Relaxed structures from a DFT study of interstitial Pd in GeSi3 (P-4m2)

They can include metastable forms and reference structures, such as a clean host or a free molecule. Learned potentials proposed many of the starting structures, and made any amorphous part.

A periodic cell (Ge12PdSi36, charge +2), relaxed in r2SCAN:
49
Lattice="-3.8855 -7.7711 -5.4926 3.8855 -7.7711 5.4926 -7.7711 3.8855 5.4926" pbc="T T T"
Si -1.933 -9.703 -2.718
Si -5.882 -5.837 -2.733
Si -1.94 -5.823 -2.716
Si -1.953 -11.667 -1.401
Si -5.824 -7.778 -1.383
Si -1.938 -7.768 -1.378
Si -5.81 -3.872 -1.404
Si -1.93 -3.874 -1.379
Ge -0.016 -11.619 -0.017
Ge -7.764 -7.767 -0.001
Ge -3.88 -7.776 0
Ge -7.753 -3.916 -0.027
Ge -3.873 -3.876 -0.006
Ge -0.01 -0.039 -0.009
Si -3.888 -9.718 1.406
Si 0.013 -9.7 1.426
Si -7.792 -5.834 1.427
Si -3.88 -5.829 1.391
Si -0.008 -5.828 1.414
Si -3.861 -1.944 1.413
Si -0.054 -13.591 1.475
Si -7.726 -1.94 1.475
Si 0.017 -1.948 1.451
Si -5.832 -9.713 2.718
Si -1.941 -9.718 2.722
Si -5.826 -5.767 2.691
Si -1.951 -5.825 2.735
Si 1.943 -9.715 2.76
Si -5.783 -1.935 2.762
Si -1.934 -1.943 2.756
Si -5.829 -11.733 4.033
Si -5.838 -7.694 4.027
Si -1.929 -7.78 4.076
Si 1.941 -7.758 4.092
Si -5.826 -3.885 4.105
Si -1.94 -3.896 4.096
Si -5.824 0.004 4.118
Pd -5.827 -9.724 5.477
Ge -3.87 -7.755 5.453
Ge 0.004 -7.785 5.483
Ge -7.764 -3.878 5.487
Ge -3.88 -3.893 5.479
Ge -0.003 -3.886 5.486
Ge -7.764 0.013 5.499
Si -3.915 -5.832 6.908
Si -0.019 -5.835 6.88
Si -3.892 -1.952 6.903
Si -1.958 -5.889 8.184
Si -5.833 -1.94 8.224

A periodic cell (Ge12PdSi36, charge +2, atomic moments summing to 1.2 μB), relaxed in r2SCAN:
49
Lattice="-3.8855 -7.7711 -5.4926 3.8855 -7.7711 5.4926 -7.7711 3.8855 5.4926" pbc="T T T"
Si -1.931 -9.713 -2.731
Si -5.889 -5.833 -2.718
Si -1.947 -5.826 -2.721
Si -1.954 -11.666 -1.414
Si -5.828 -7.779 -1.39
Si -1.941 -7.77 -1.387
Si -5.817 -3.875 -1.405
Si -1.94 -3.871 -1.394
Ge -0.015 -11.61 -0.006
Ge -7.761 -7.778 0.005
Ge -3.882 -7.78 -0.007
Ge 0.001 -7.761 0.005
Ge -7.751 -3.914 -0.006
Ge -3.877 -3.88 -0.006
Ge -0.016 -0.015 -0.002
Si -3.881 -9.715 1.407
Si 0.013 -9.694 1.419
Si -7.789 -5.839 1.409
Si -3.875 -5.822 1.393
Si -0.01 -5.814 1.407
Si -3.866 -1.945 1.409
Si 0.017 -1.936 1.432
Si -0.072 -13.58 1.47
Si -7.712 -1.962 1.478
Si -5.822 -9.726 2.724
Si -1.935 -9.724 2.731
Si -5.822 -5.77 2.695
Si -1.948 -5.829 2.742
Si -1.932 -1.945 2.75
Si 1.938 -9.708 2.764
Si -5.77 -1.942 2.784
Si -5.827 -11.734 4.027
Si -5.837 -7.696 4.018
Si -1.93 -7.788 4.064
Si 1.933 -7.748 4.073
Si -5.827 -3.882 4.116
Si -1.941 -3.887 4.09
Si -5.819 -0.001 4.116
Pd -5.832 -9.71 5.487
Ge -3.86 -7.777 5.486
Ge 0.003 -7.779 5.498
Ge -3.874 -3.903 5.49
Ge 0.001 -3.884 5.481
Ge -7.768 0.01 5.489
Si -3.919 -5.839 6.906
Si -0.018 -5.829 6.876
Si -3.889 -1.947 6.902
Si -1.956 -5.893 8.196
Si -5.832 -1.938 8.218

A periodic cell (Ge12PdSi36, charge +4), relaxed in r2SCAN:
49
Lattice="-3.8855 -7.7711 -5.4926 3.8855 -7.7711 5.4926 -7.7711 3.8855 5.4926" pbc="T T T"
Pd -2.781 -7.765 -3.504
Si -5.873 -5.802 -2.727
Si -1.976 -11.732 -1.357
Si -5.8 -7.776 -1.429
Si -5.863 -3.862 -1.369
Si -1.925 -7.759 -1.275
Si -1.991 -3.789 -1.323
Ge -3.896 -7.783 0.008
Ge -7.798 -3.876 0.039
Ge -3.934 -3.899 0.022
Si -3.885 -9.724 1.419
Si -0.014 -9.742 1.435
Si -7.716 -5.862 1.393
Si -3.872 -5.84 1.411
Si -0.014 -5.847 1.397
Si -0.087 -2.018 1.387
Si -7.721 -1.911 1.43
Si -3.901 -1.942 1.411
Si -0.064 -13.494 1.451
Si -5.826 -9.711 2.717
Si -9.627 -5.968 2.717
Si -5.791 -5.859 2.735
Si -1.941 -5.842 2.728
Si -1.984 -1.968 2.738
Si -1.953 -9.709 2.755
Si -5.803 -1.94 2.757
Si -9.609 -1.821 2.802
Si -5.805 -11.651 4.065
Si -5.799 -7.797 4.085
Si -1.95 -7.77 4.093
Si 1.82 -7.747 4.068
Si -5.792 -3.903 4.055
Si -1.948 -3.912 4.077
Si -5.782 0.022 4.079
Ge -7.751 -7.733 5.428
Ge -7.727 -0.063 5.424
Ge -3.88 -7.754 5.49
Ge -0.042 -7.762 5.525
Ge -7.686 -3.925 5.471
Ge -3.877 -3.9 5.476
Ge -0.034 -3.871 5.487
Ge -3.846 -0.031 5.46
Si -3.884 -5.829 6.907
Si -0.022 -5.808 6.903
Si -3.878 -1.961 6.882
Si -5.83 -5.814 8.218
Si -1.948 -5.821 8.226
Si -5.833 -1.935 8.178
Ge -3.931 -3.886 10.787

A periodic cell (Ge12PdSi36), relaxed in r2SCAN:
49
Lattice="-3.8855 -7.7711 -5.4926 3.8855 -7.7711 5.4926 -7.7711 3.8855 5.4926" pbc="T T T"
Si -1.937 -9.729 -2.739
Si -5.901 -5.857 -2.692
Si -1.949 -5.847 -2.738
Si -1.964 -11.682 -1.421
Si -5.83 -7.81 -1.383
Si -1.939 -7.786 -1.409
Si -5.811 -3.9 -1.398
Si -1.931 -3.908 -1.409
Ge -0.048 -11.652 0.006
Ge -7.761 -7.794 0.035
Ge -3.874 -7.795 0.005
Ge -0.002 -7.784 0.005
Ge -7.731 -3.917 0.028
Ge -3.864 -3.903 0.004
Ge 0.005 -3.897 0.008
Ge -0.024 -0.027 0.011
Si -3.887 -9.736 1.399
Si -0.001 -9.723 1.403
Si -7.764 -5.853 1.42
Si -3.88 -5.85 1.399
Si -0.002 -5.844 1.4
Si -3.857 -1.965 1.404
Si 0.016 -1.96 1.406
Si -0.111 -13.608 1.461
Si -7.664 -1.964 1.484
Si -5.831 -9.732 2.736
Si -1.944 -9.741 2.743
Si -1.941 -5.851 2.749
Si 1.935 -5.855 2.747
Si -5.816 -5.824 2.747
Si 1.932 -9.738 2.753
Si -5.748 -1.96 2.813
Si -1.923 -1.97 2.754
Si -5.813 -11.707 4.052
Si -5.837 -7.759 4.055
Si -1.931 -7.8 4.076
Si 1.937 -7.792 4.08
Si -5.814 -3.912 4.116
Si -1.944 -3.914 4.091
Si -5.807 -0.012 4.119
Ge -3.848 -7.786 5.506
Ge 0.002 -7.799 5.501
Ge -3.876 -3.918 5.512
Ge -0.006 -3.907 5.499
Pd -5.817 -9.723 5.646
Si -3.9 -5.856 6.904
Si -0.025 -5.854 6.888
Si -3.894 -1.975 6.9
Si -1.956 -5.875 8.234

A periodic cell (Ge12PdSi36, charge +1, atomic moments summing to 0.6 μB), relaxed in r2SCAN:
49
Lattice="-3.8855 -7.7711 -5.4926 3.8855 -7.7711 5.4926 -7.7711 3.8855 5.4926" pbc="T T T"
Si -1.933 -9.705 -2.721
Si -5.883 -5.837 -2.723
Si -1.943 -5.824 -2.719
Si -1.955 -11.664 -1.406
Si -5.826 -7.781 -1.389
Si -1.938 -7.767 -1.387
Si -5.811 -3.876 -1.409
Si -1.931 -3.875 -1.391
Ge -0.021 -11.62 -0.006
Ge -7.766 -7.772 0.008
Ge -3.881 -7.778 0.004
Ge -7.749 -3.914 -0.013
Ge -3.872 -3.878 -0.004
Ge 0.006 -3.874 0.01
Ge -0.015 -0.031 -0.002
Si -3.887 -9.718 1.405
Si 0.012 -9.698 1.417
Si -7.786 -5.836 1.416
Si -3.879 -5.827 1.387
Si -0.007 -5.825 1.408
Si -3.863 -1.945 1.406
Si 0.019 -1.947 1.434
Si -0.061 -13.591 1.464
Si -7.72 -1.946 1.464
Si -5.833 -9.711 2.727
Si -1.94 -9.717 2.732
Si -5.824 -5.773 2.703
Si -1.95 -5.826 2.74
Si 1.937 -5.825 2.738
Si 1.944 -9.712 2.759
Si -5.781 -1.936 2.772
Si -1.931 -1.944 2.754
Si -5.827 -11.726 4.03
Si -5.839 -7.699 4.025
Si -1.93 -7.778 4.072
Si 1.939 -7.76 4.084
Si -5.824 -3.883 4.102
Si -1.941 -3.893 4.089
Si -5.822 0.002 4.111
Pd -5.83 -9.721 5.485
Ge -3.868 -7.758 5.469
Ge 0.003 -7.784 5.489
Ge -7.765 -3.877 5.494
Ge -3.88 -3.892 5.487
Ge -0.005 -3.885 5.492
Si -3.91 -5.833 6.895
Si -0.018 -5.836 6.878
Si -3.893 -1.952 6.897
Si -1.958 -5.882 8.197

A periodic cell (Ge12PdSi36, charge +3, atomic moments summing to 0.5 μB), relaxed in r2SCAN:
49
Lattice="-3.8855 -7.7711 -5.4926 3.8855 -7.7711 5.4926 -7.7711 3.8855 5.4926" pbc="T T T"
Pd -2.766 -7.767 -3.517
Si -5.864 -5.801 -2.737
Si -5.789 -7.775 -1.431
Si -5.867 -3.87 -1.37
Si -1.973 -11.717 -1.348
Si -1.918 -7.753 -1.286
Si -1.986 -3.807 -1.327
Ge -3.885 -7.771 0.015
Ge -7.808 -3.884 0.036
Ge -3.931 -3.892 0.022
Si -0.052 -13.497 1.438
Si -3.884 -9.719 1.42
Si -0.016 -9.741 1.428
Si -7.723 -5.871 1.399
Si -3.872 -5.831 1.423
Si -0.008 -5.826 1.404
Si -0.059 -2.034 1.398
Si -7.737 -1.914 1.423
Si -3.896 -1.943 1.416
Si -5.828 -9.712 2.72
Si -9.639 -5.967 2.732
Si -5.799 -5.847 2.741
Si -1.935 -5.831 2.738
Si -1.968 -1.966 2.739
Si -5.81 -1.942 2.748
Si -1.953 -9.715 2.755
Si -9.634 -1.814 2.791
Si -5.816 -11.661 4.056
Si -5.802 -7.79 4.081
Si -1.948 -7.768 4.088
Si 1.828 -7.756 4.053
Si -5.797 -3.896 4.07
Si -1.95 -3.901 4.09
Si -5.785 0.01 4.075
Ge -7.749 -7.746 5.431
Ge -7.734 -0.043 5.422
Ge -3.878 -7.761 5.482
Ge -0.039 -7.769 5.512
Ge -7.698 -3.908 5.486
Ge -3.881 -3.897 5.486
Ge -0.031 -3.875 5.497
Ge -3.841 -0.023 5.457
Si -3.891 -5.833 6.9
Si -0.018 -5.818 6.9
Si -3.878 -1.952 6.884
Si -5.835 -5.831 8.213
Si -1.95 -5.834 8.215
Si -5.829 -1.926 8.189
Ge -3.942 -3.907 10.793

A periodic cell (Ge12PdSi36, charge +1, atomic moments summing to 0.6 μB), relaxed in r2SCAN:
49
Lattice="-3.8855 -7.7711 -5.4926 3.8855 -7.7711 5.4926 -7.7711 3.8855 5.4926" pbc="T T T"
Si -1.948 -9.698 -2.704
Si -5.843 -5.834 -2.724
Si -1.959 -5.821 -2.705
Si -1.956 -11.645 -1.36
Si -5.836 -7.762 -1.367
Si -1.948 -7.76 -1.359
Si -5.858 -3.881 -1.407
Si -1.953 -3.872 -1.361
Ge -7.885 -3.881 -0.107
Ge -3.897 -11.653 0.038
Ge -3.893 -7.774 0.028
Ge -0.012 -7.757 0.045
Ge -7.763 -7.742 0.038
Ge -3.903 -3.886 0.038
Ge -0.047 0.006 0.046
Ge -0.029 -11.652 0.055
Ge -0.03 -3.866 0.065
Si -0.016 -13.597 1.446
Si -3.896 -9.713 1.435
Si -0.014 -9.704 1.442
Si -3.877 -5.859 1.459
Si -7.775 -5.833 1.471
Si -0.002 -5.816 1.452
Si -7.787 -1.908 1.464
Si -3.893 -1.907 1.462
Si -0.01 -1.924 1.457
Pd -6.158 -3.847 1.661
Si -5.846 -9.689 2.757
Si -1.955 -9.697 2.768
Si 1.922 -9.702 2.786
Si -1.937 -5.82 2.788
Si 1.938 -5.811 2.787
Si -1.946 -1.935 2.791
Si -5.792 -5.921 2.854
Si -5.809 -1.811 2.87
Si -5.945 -11.646 4.067
Si -1.959 -7.768 4.119
Si 1.915 -7.758 4.125
Si -1.947 -3.878 4.131
Si -5.849 -7.823 4.189
Si -5.829 -3.87 4.178
Si -5.849 0.092 4.199
Ge -3.883 -7.767 5.525
Ge -0.024 -7.762 5.518
Ge -3.877 -3.873 5.537
Si -3.914 -5.829 6.936
Si -0.015 -5.827 6.929
Si -3.901 -1.918 6.935
Si -1.97 -5.824 8.246

A periodic cell (Ge12PdSi36), relaxed in r2SCAN:
49
Lattice="-3.8855 -7.7711 -5.4926 3.8855 -7.7711 5.4926 -7.7711 3.8855 5.4926" pbc="T T T"
Si -5.825 -5.829 -2.733
Si -1.938 -5.819 -2.723
Si -1.947 -11.658 -1.408
Si -5.825 -7.777 -1.404
Si -1.964 -7.779 -1.423
Si -5.813 -3.892 -1.404
Si -1.943 -3.873 -1.408
Ge -0.013 -11.597 0.008
Ge -7.762 -7.761 0.01
Ge -3.887 -7.787 0.004
Ge -7.751 -3.871 0.005
Ge -3.876 -3.897 0.006
Ge -11.568 -3.819 0.082
Si 0 -5.703 1.282
Si 0.012 -13.521 1.434
Si -3.895 -9.724 1.4
Si -0.005 -9.642 1.408
Si -7.768 -5.817 1.4
Si -3.89 -5.846 1.39
Si -3.882 -1.973 1.418
Si -7.772 -1.946 1.423
Si 0.008 -1.896 1.436
Si -5.824 -5.827 2.739
Si -1.959 -5.824 2.73
Si -5.831 -9.704 2.758
Si -1.972 -9.724 2.767
Si 1.954 -9.688 2.785
Si -9.705 -5.836 2.752
Si -1.943 -1.952 2.766
Si -5.821 -1.944 2.754
Pd 0.011 -7.444 2.938
Si -5.803 -11.641 4.092
Si -5.848 -7.756 4.089
Si -5.812 -3.889 4.075
Si -1.936 -3.902 4.089
Si -5.797 0.017 4.068
Si -2.051 -7.803 4.153
Si 2.055 -7.778 4.182
Ge -7.774 -3.818 5.439
Ge -7.752 0.13 5.441
Ge -3.877 -3.873 5.495
Ge -0.002 -3.886 5.486
Ge -3.957 -7.75 5.562
Ge 0 -7.784 5.562
Si -3.888 -5.794 6.92
Si 0.009 -5.81 6.899
Si -3.882 -1.938 6.894
Si -1.926 -5.805 8.24
Si -5.81 -1.93 8.236

A periodic cell (Ge12PdSi36), relaxed in r2SCAN:
49
Lattice="-3.8855 -7.7711 -5.4926 3.8855 -7.7711 5.4926 -7.7711 3.8855 5.4926" pbc="T T T"
Si -1.954 -5.843 -2.759
Si -1.945 -9.708 -2.743
Pd -3.87 -7.772 -2.729
Si -5.837 -5.825 -2.747
Si -1.952 -11.651 -1.421
Si -5.825 -3.89 -1.405
Si -1.969 -3.907 -1.432
Si -5.905 -7.769 -1.342
Si -1.859 -7.772 -1.328
Ge -3.872 -11.658 0.009
Ge -7.769 -3.89 -0.002
Ge -3.886 -3.877 0.003
Ge -3.88 -7.766 0.055
Si -0.021 -13.535 1.315
Si 0.003 -2.002 1.317
Si -3.878 -9.725 1.412
Si 0.004 -9.724 1.418
Si -7.773 -5.816 1.415
Si -3.875 -5.805 1.413
Si 0.007 -5.817 1.418
Si -7.779 -1.954 1.4
Si -3.88 -1.942 1.403
Si -5.822 -9.72 2.745
Si -5.817 -5.819 2.744
Si -5.828 -1.953 2.74
Si -1.937 -1.942 2.744
Si -1.941 -9.715 2.759
Si -1.936 -5.82 2.76
Si 1.94 -5.828 2.755
Si -5.816 -11.663 4.07
Si -5.81 -7.768 4.067
Si -1.94 -7.77 4.088
Si 1.912 -7.785 4.062
Si -5.804 -3.884 4.085
Si -1.917 -3.875 4.086
Si -5.837 -0.008 4.061
Ge -7.767 -7.717 5.442
Ge -7.789 -0.051 5.44
Ge -3.884 -7.78 5.496
Ge -0.004 -7.776 5.499
Ge -3.862 -3.886 5.488
Ge -3.951 -0.002 5.542
Ge -7.697 -3.883 5.552
Si -3.887 -5.833 6.882
Si -0.001 -5.835 6.89
Si -3.89 -1.96 6.907
Si -5.826 -5.846 8.231
Si -1.946 -5.832 8.226
Ge -3.898 -3.883 10.918

A periodic cell (Ge24PdSi72, charge +1, atomic moments summing to 0.6 μB), relaxed in r2SCAN:
97
Lattice="7.7711 0 -10.9852 3.8855 11.6566 -5.4926 7.7711 3.8855 10.9852" pbc="T T T"
Si 9.719 7.787 -12.389
Si 13.598 11.648 -12.391
Si 9.707 11.658 -12.38
Ge 11.655 7.768 -10.989
Ge 11.655 11.654 -10.993
Si 7.768 5.848 -9.573
Si 11.654 5.836 -9.571
Si 7.782 9.716 -9.596
Si 11.661 9.712 -9.588
Si 15.539 13.6 -9.595
Si 7.695 1.958 -9.544
Si 13.598 13.596 -8.251
Si 9.71 1.936 -8.237
Si 9.707 5.827 -8.24
Si 9.717 9.706 -8.249
Si 13.601 9.712 -8.246
Si 5.822 3.89 -6.883
Si 9.712 3.883 -6.902
Si 5.831 7.756 -6.894
Si 9.711 7.769 -6.897
Si 13.599 7.772 -6.893
Si 5.84 11.578 -6.938
Si 9.735 11.649 -6.91
Si 13.602 11.656 -6.902
Ge 7.771 3.876 -5.498
Ge 11.651 3.886 -5.504
Ge 7.768 7.765 -5.496
Ge 11.65 7.776 -5.502
Ge 7.814 11.61 -5.497
Ge 11.664 11.661 -5.503
Ge 15.54 11.664 -5.505
Ge 19.385 15.523 -5.491
Si 3.887 1.947 -4.086
Si 7.772 1.937 -4.095
Si 3.891 5.839 -4.098
Si 7.775 5.821 -4.098
Si 11.653 5.832 -4.104
Si 3.897 9.706 -4.08
Si 7.776 9.693 -4.078
Si 11.651 9.72 -4.1
Si 15.531 9.722 -4.102
Si 11.677 13.6 -4.095
Si 15.552 13.604 -4.097
Si 5.829 1.934 -2.756
Si 5.828 5.828 -2.756
Si 9.71 5.826 -2.756
Si 13.586 5.833 -2.761
Si 13.589 9.719 -2.762
Si 17.48 9.768 -2.785
Si 5.833 9.706 -2.745
Si 9.717 9.704 -2.749
Si 9.755 13.597 -2.726
Si 13.61 13.599 -2.749
Si 17.482 13.612 -2.75
Si 5.845 3.879 -1.422
Si 9.713 3.883 -1.416
Si 13.588 3.887 -1.426
Si 1.936 3.966 -1.446
Si 5.827 7.764 -1.403
Si 9.707 7.764 -1.405
Si 13.571 7.774 -1.421
Si 9.717 11.642 -1.401
Si 13.601 11.655 -1.409
Pd 1.935 1.934 -0.017
Ge 3.917 3.914 -0.006
Ge 7.771 3.885 -0.003
Ge 11.647 3.888 -0.007
Ge 7.765 7.77 -0.007
Ge 11.642 7.766 -0.006
Ge 15.492 7.817 -0.014
Ge 11.657 11.644 -0.01
Ge 7.768 11.656 -0.011
Ge 15.538 11.662 -0.011
Si 3.953 1.933 1.435
Si 7.762 5.831 1.397
Si 11.637 5.828 1.398
Si 7.771 9.714 1.398
Si 11.654 9.707 1.4
Si 11.649 13.589 1.386
Si 5.826 5.83 2.749
Si 9.696 5.827 2.743
Si 9.712 9.713 2.739
Si 13.589 9.708 2.744
Si 13.594 13.55 2.707
Si 9.706 13.596 2.73
Si 13.545 5.833 2.774
Si 5.835 3.89 4.096
Si 9.711 3.886 4.088
Si 9.709 7.77 4.09
Si 9.712 11.657 4.084
Ge 7.77 3.888 5.495
Ge 11.642 3.894 5.494
Ge 7.769 7.773 5.49
Ge 11.644 7.777 5.495
Ge 11.652 11.668 5.481
Si 7.769 5.829 6.898
Si 9.709 5.837 8.229

A periodic cell (Ge24PdSi72), relaxed in r2SCAN:
97
Lattice="7.7711 0 -10.9852 3.8855 11.6566 -5.4926 7.7711 3.8855 10.9852" pbc="T T T"
Si 9.716 9.721 -13.723
Si 9.711 7.786 -12.376
Si 9.705 11.651 -12.367
Si 13.599 11.657 -12.395
Ge 7.768 7.775 -10.979
Ge 11.659 7.777 -10.982
Ge 7.763 11.655 -10.969
Ge 11.661 11.658 -10.985
Si 7.766 5.841 -9.568
Si 11.654 5.844 -9.568
Si 7.769 9.711 -9.575
Si 11.659 9.717 -9.583
Si 15.537 13.597 -9.585
Si 7.67 1.947 -9.527
Si 9.715 1.947 -8.226
Si 5.827 5.826 -8.225
Si 9.71 5.832 -8.232
Si 9.719 9.713 -8.242
Si 13.6 9.717 -8.237
Si 5.816 3.894 -6.874
Si 9.712 3.888 -6.897
Si 5.826 7.763 -6.883
Si 9.716 7.775 -6.894
Si 13.601 7.777 -6.891
Si 5.827 11.618 -6.913
Si 9.732 11.66 -6.911
Si 13.603 11.66 -6.896
Ge 3.874 3.891 -5.478
Ge 7.772 3.885 -5.491
Ge 11.653 3.886 -5.492
Ge 3.882 7.772 -5.487
Ge 7.775 7.767 -5.491
Ge 11.657 7.773 -5.49
Ge 7.818 11.632 -5.486
Ge 11.662 11.66 -5.494
Ge 15.541 11.659 -5.489
Ge 19.38 15.521 -5.485
Si 3.885 1.945 -4.084
Si 7.773 1.943 -4.091
Si 3.885 5.833 -4.084
Si 7.775 5.826 -4.091
Si 11.652 5.828 -4.09
Si 3.886 9.706 -4.078
Si 7.771 9.701 -4.081
Si 11.652 9.718 -4.092
Si 15.539 9.718 -4.086
Si 11.682 13.601 -4.089
Si 15.551 13.6 -4.086
Si 5.831 1.948 -2.751
Si 13.595 5.834 -2.751
Si 17.484 9.75 -2.75
Si 1.944 1.949 -2.747
Si 9.712 1.947 -2.744
Si 5.834 5.835 -2.749
Si 9.713 5.831 -2.742
Si 5.829 9.713 -2.742
Si 9.714 9.711 -2.743
Si 13.592 9.723 -2.749
Si 9.781 13.601 -2.699
Si 13.614 13.603 -2.739
Si 1.94 3.934 -1.418
Si 5.844 3.89 -1.414
Si 9.714 3.888 -1.399
Si 13.58 3.888 -1.418
Si 5.829 7.771 -1.399
Si 9.711 7.772 -1.397
Si 13.578 7.776 -1.415
Si 9.722 11.644 -1.388
Si 13.598 11.659 -1.398
Ge 3.931 3.916 0.012
Ge 7.774 3.89 0.004
Ge 11.654 3.885 0.004
Ge 7.769 7.775 0.005
Ge 11.65 7.772 0.006
Ge 15.492 7.801 0.009
Ge 11.66 11.649 0.012
Ge 7.767 11.656 -0.002
Pd 1.95 1.95 0.144
Si 7.76 5.832 1.406
Si 11.632 5.827 1.406
Si 7.772 9.717 1.406
Si 11.659 9.709 1.415
Si 11.652 13.597 1.406
Si 3.99 1.943 1.461
Si 9.706 13.596 2.744
Si 13.596 13.571 2.742
Si 5.825 5.834 2.756
Si 9.697 5.832 2.753
Si 13.535 5.829 2.794
Si 9.713 9.716 2.752
Si 5.837 3.897 4.108
Si 9.714 3.889 4.096
Si 9.709 7.774 4.095
Si 9.711 11.659 4.094
Ge 7.778 3.891 5.506
Ge 7.769 7.775 5.499
Si 7.773 5.834 6.903

A periodic cell (Ge24PdSi72), relaxed in r2SCAN:
97
Lattice="7.7711 0 -10.9852 3.8855 11.6566 -5.4926 7.7711 3.8855 10.9852" pbc="T T T"
Si 9.707 9.728 -13.722
Si 9.709 7.781 -12.387
Si 9.705 11.672 -12.375
Si 13.594 11.663 -12.376
Ge 7.774 0.029 -10.987
Ge 7.773 7.789 -10.98
Ge 11.651 7.77 -10.992
Ge 11.651 11.657 -10.982
Si 7.763 1.958 -9.563
Si 11.653 5.847 -9.569
Si 7.763 5.87 -9.554
Si 7.775 9.738 -9.579
Si 11.652 9.715 -9.582
Si 15.535 13.621 -9.582
Si 9.708 1.943 -8.226
Si 9.712 5.839 -8.229
Si 9.715 9.714 -8.236
Si 13.592 9.719 -8.238
Si 5.839 3.895 -6.904
Si 9.711 3.895 -6.891
Si 5.832 7.799 -6.901
Si 9.712 7.782 -6.885
Si 13.593 7.783 -6.886
Si 5.827 11.656 -6.891
Si 9.717 11.652 -6.885
Si 13.593 11.667 -6.893
Ge 3.881 0.021 -5.485
Ge 7.769 3.883 -5.493
Ge 11.65 3.901 -5.492
Ge 7.768 7.774 -5.491
Ge 11.653 7.786 -5.483
Ge 7.77 11.651 -5.496
Ge 11.657 11.665 -5.486
Ge 15.532 11.666 -5.492
Si 3.878 5.948 -4.193
Si 7.773 1.947 -4.088
Si 3.881 1.983 -4.077
Si 7.774 5.831 -4.094
Si 11.653 5.846 -4.081
Si 7.764 9.719 -4.085
Si 11.651 9.73 -4.076
Si 15.526 9.722 -4.094
Si 3.879 9.766 -4.071
Si 11.663 13.601 -4.065
Si 15.541 13.609 -4.082
Si 5.851 5.851 -2.756
Si 17.453 9.739 -2.76
Si 5.851 1.94 -2.724
Si 9.711 1.95 -2.745
Si 9.71 5.832 -2.746
Si 13.596 5.839 -2.743
Si 5.826 9.723 -2.74
Si 9.705 9.719 -2.743
Si 13.594 9.725 -2.742
Si 9.712 13.595 -2.736
Si 13.604 13.602 -2.732
Pd 3.89 4.209 -2.56
Si 9.73 3.894 -1.398
Si 13.603 3.9 -1.399
Si 5.822 7.778 -1.403
Si 9.699 7.778 -1.399
Si 13.574 7.786 -1.398
Si 9.711 11.66 -1.391
Si 13.603 11.665 -1.39
Si 1.835 3.875 -1.337
Si 5.928 3.871 -1.33
Ge 11.667 3.89 0.005
Ge 7.76 7.786 0.001
Ge 11.636 7.778 0.003
Ge 7.766 11.669 0.006
Ge 11.656 11.659 0.002
Ge 3.883 3.87 0.074
Ge 7.836 3.902 0.058
Ge 15.469 7.8 0.059
Si 3.882 1.917 1.426
Si 11.652 5.838 1.407
Si 7.771 5.861 1.424
Si 7.764 9.731 1.409
Si 11.65 9.725 1.409
Si 11.654 13.61 1.4
Si 9.706 9.727 2.746
Si 9.708 13.619 2.735
Si 13.602 13.613 2.734
Si 5.824 5.839 2.754
Si 9.712 5.84 2.752
Si 13.592 5.832 2.752
Si 13.589 9.73 2.756
Si 5.819 3.892 4.091
Si 9.708 3.9 4.098
Si 9.698 7.784 4.084
Si 9.69 11.685 4.077
Ge 11.653 7.813 5.447
Ge 11.646 11.768 5.444
Ge 7.761 3.892 5.489
Ge 7.765 7.775 5.494
Si 7.76 5.834 6.895
Si 9.681 5.828 8.256

A periodic cell (Ge12PdSi36), relaxed in r2SCAN:
49
Lattice="-3.8855 -7.7711 -5.4926 3.8855 -7.7711 5.4926 -7.7711 3.8855 5.4926" pbc="T T T"
Si -1.95 -9.745 -2.749
Si -5.863 -5.874 -2.739
Si -1.941 -5.854 -2.732
Si -1.974 -11.693 -1.419
Si -5.865 -7.817 -1.418
Si -1.906 -7.803 -1.419
Si -5.862 -3.922 -1.418
Si -1.939 -3.907 -1.404
Ge -3.876 -7.81 -0.101
Ge 0.006 -7.801 0.023
Ge -7.769 -3.908 0.034
Ge -3.912 -3.862 -0.05
Ge -0.006 -3.918 0.018
Ge -0.011 -0.034 0.018
Ge -0.111 -11.694 0.079
Si -3.856 -9.843 1.331
Si -3.864 -5.767 1.329
Si -0.022 -13.652 1.437
Si -0.002 -9.734 1.432
Si -7.769 -5.854 1.419
Si 0.002 -5.859 1.413
Si -7.76 -1.976 1.441
Si -3.914 -1.965 1.395
Si -0.016 -1.976 1.41
Pd -4.422 -7.809 2.449
Si -1.956 -9.76 2.739
Si -1.955 -5.837 2.728
Si -1.972 -1.978 2.733
Si -5.86 -9.781 2.787
Si 1.948 -9.732 2.764
Si 1.939 -5.869 2.756
Si -5.863 -5.815 2.797
Si -5.824 -1.966 2.785
Si -5.819 -11.688 4.128
Si -2.009 -7.796 4.079
Si 1.925 -7.799 4.107
Si -5.816 -3.898 4.128
Si -1.986 -3.914 4.074
Si -5.822 -0.024 4.118
Si -5.93 -7.795 4.255
Ge -0.045 -3.976 5.444
Ge -0.041 -7.8 5.488
Ge -3.885 -3.918 5.526
Ge -3.881 -0.035 5.532
Ge -3.915 -7.79 5.575
Si -0.025 -5.872 6.894
Si -3.87 -5.841 6.942
Si -3.89 -1.982 6.918
Si -1.935 -5.849 8.282
